Relaxed structures: Fm-3m CaF2(110) on Cc Cu2SiSe3(010)

2 cells of CaF2(110) on 1 of Cu2SiSe3(010), with [1-12] along [100]; the film is strained by +1.4% and −0.5% in the plane and −0.5% along its normal. The learned potential PET-MAD placed the film on the substrate, for up to three pairs of terminations. DFT then relaxed up to 6 Å on each side of the interface, with the rest of the substrate held and the rest of the film rigid, and the same atoms of each slab alone.

The interface (20 Ca, 16 Cu, 40 F, 24 Se and 8 Si atoms), relaxed in r2SCAN+rVV10:
108
Lattice="6.6531 0 0 2.1079 6.3166 0 0 0 56" pbc="T T F"
Se 4.475 5.409 7.259
Se 6.721 2.44 7.417
Si 4.844 3.396 8.113
Cu 0.564 0.263 8.263
Se 3.399 2.298 9.411
Cu 5.365 6.154 9.358
Cu 1.105 3.074 9.504
Se 7.728 5.5 9.63
Cu 4.363 3.161 11.419
Si 2.21 6.156 11.447
Se 6.661 2.242 11.526
Se 4.387 5.552 11.473
Se 3.349 2.386 13.44
Si 1.179 3.006 13.442
Se 7.708 5.404 13.371
Cu 5.435 6.314 13.466
Se 6.693 2.358 15.279
Cu 2.163 6.3 15.314
Cu 4.435 3.141 15.43
Se 4.42 5.517 15.465
Cu 1.054 3.156 17.278
Se 7.73 5.544 17.304
Si 5.559 6.164 17.303
Se 3.327 2.246 17.373
Se 4.381 5.404 19.214
Se 6.676 2.386 19.283
Si 4.506 3.006 19.284
Cu 2.108 6.314 19.309
Se 3.366 2.358 21.122
Cu 5.489 6.3 21.157
Cu 1.109 3.141 21.273
Se 7.747 5.517 21.308
Cu 4.381 3.156 23.121
Se 4.403 5.544 23.147
Si 2.233 6.164 23.145
Se 6.654 2.246 23.216
Cu 3.352 0.013 25.14
Se 3.335 2.401 25.133
Si 1.157 2.998 25.129
Se 7.723 5.407 25.077
Se 6.605 2.329 26.926
Cu 2.227 6.248 27.046
Cu 4.3 3.142 27.195
Se 4.513 5.522 27.18
Cu 1.49 3.356 28.34
Si 3.575 0.038 28.914
Se 7.806 5.563 29.099
Se 3.378 2.281 29.233
F 4.953 5.742 30.306
Ca 0.521 0.414 31.467
F 7.204 2.695 31.533
Ca 5.036 3.377 31.476
F 5.061 1.128 31.64
F 3.161 4.576 31.776
F 1.846 1.029 33.238
F 6.044 4.44 33.246
Ca 1.766 3.564 33.261
F 3.944 2.703 33.446
F 8.297 5.902 33.449
Ca 4.048 0.409 33.473
F 7.324 2.77 35.171
Ca 0.718 0.387 35.256
F 5.158 1.212 35.316
Ca 5.078 3.572 35.257
F 2.865 4.354 35.27
F 5.043 5.925 35.314
Ca 4.04 0.405 37.167
F 1.815 1.199 37.168
F 3.993 2.77 37.168
Ca 1.767 3.563 37.167
F 6.196 4.357 37.168
F 8.374 5.928 37.168
Ca 0.713 0.405 39.076
F 5.142 1.199 39.077
F 7.32 2.77 39.077
Ca 5.094 3.563 39.076
F 2.869 4.357 39.077
F 5.047 5.928 39.077
Ca 4.04 0.405 40.985
F 1.815 1.199 40.986
F 3.993 2.77 40.986
Ca 1.767 3.563 40.985
F 6.196 4.357 40.986
F 8.374 5.928 40.986
Ca 0.713 0.405 42.894
F 5.142 1.199 42.895
F 7.32 2.77 42.895
Ca 5.094 3.563 42.894
F 2.869 4.357 42.895
F 5.047 5.928 42.895
Ca 4.04 0.404 44.778
F 1.816 1.198 44.814
F 3.998 2.771 44.814
Ca 1.767 3.562 44.778
F 6.196 4.356 44.814
F 8.378 5.929 44.814
F 5.148 1.199 46.687
F 7.314 2.761 46.688
F 2.875 4.357 46.687
F 5.042 5.92 46.688
Ca 0.713 0.401 46.789
Ca 5.094 3.559 46.789
Ca 4.041 0.399 48.455
Ca 1.768 3.557 48.455
F 1.872 1.234 48.636
F 3.941 2.727 48.629
F 6.252 4.392 48.636
F 8.322 5.885 48.629

The strained slab of Fm-3m CaF2(110) alone (20 Ca and 40 F atoms), relaxed in r2SCAN+rVV10:
60
Lattice="6.6531 0 0 2.1079 6.3166 0 0 0 30.24" pbc="T T F"
F 5.168 1.215 6.537
F 7.247 2.713 6.537
F 2.895 4.373 6.537
F 4.974 5.872 6.537
Ca 0.69 0.385 6.695
Ca 5.071 3.543 6.695
Ca 4.017 0.385 8.373
Ca 1.744 3.544 8.373
F 1.796 1.183 8.469
F 3.965 2.746 8.469
F 6.177 4.341 8.469
F 8.346 5.905 8.469
F 5.116 1.18 10.344
F 7.297 2.752 10.344
F 2.843 4.338 10.344
F 5.025 5.91 10.344
Ca 0.69 0.386 10.377
Ca 5.07 3.545 10.377
Ca 4.016 0.387 12.256
F 1.791 1.181 12.257
F 3.969 2.752 12.257
Ca 1.743 3.545 12.256
F 6.171 4.34 12.257
F 8.349 5.91 12.257
Ca 0.689 0.387 14.165
F 5.118 1.181 14.166
F 7.295 2.752 14.166
Ca 5.069 3.545 14.165
F 2.845 4.34 14.166
F 5.023 5.91 14.166
Ca 4.016 0.387 16.074
F 1.791 1.181 16.075
F 3.969 2.752 16.075
Ca 1.743 3.545 16.074
F 6.171 4.34 16.075
F 8.349 5.91 16.075
Ca 0.689 0.387 17.983
F 5.118 1.181 17.983
F 7.295 2.752 17.983
Ca 5.069 3.545 17.983
F 2.845 4.34 17.983
F 5.023 5.91 17.983
Ca 4.015 0.386 19.867
F 1.791 1.18 19.903
F 3.973 2.753 19.903
Ca 1.743 3.545 19.867
F 6.172 4.338 19.903
F 8.354 5.911 19.903
F 5.123 1.182 21.776
F 7.29 2.744 21.777
F 2.851 4.34 21.776
F 5.017 5.902 21.777
Ca 0.689 0.383 21.878
Ca 5.069 3.541 21.878
Ca 4.016 0.381 23.544
Ca 1.744 3.54 23.544
F 1.847 1.216 23.725
F 3.917 2.709 23.718
F 6.228 4.374 23.725
F 8.297 5.867 23.718
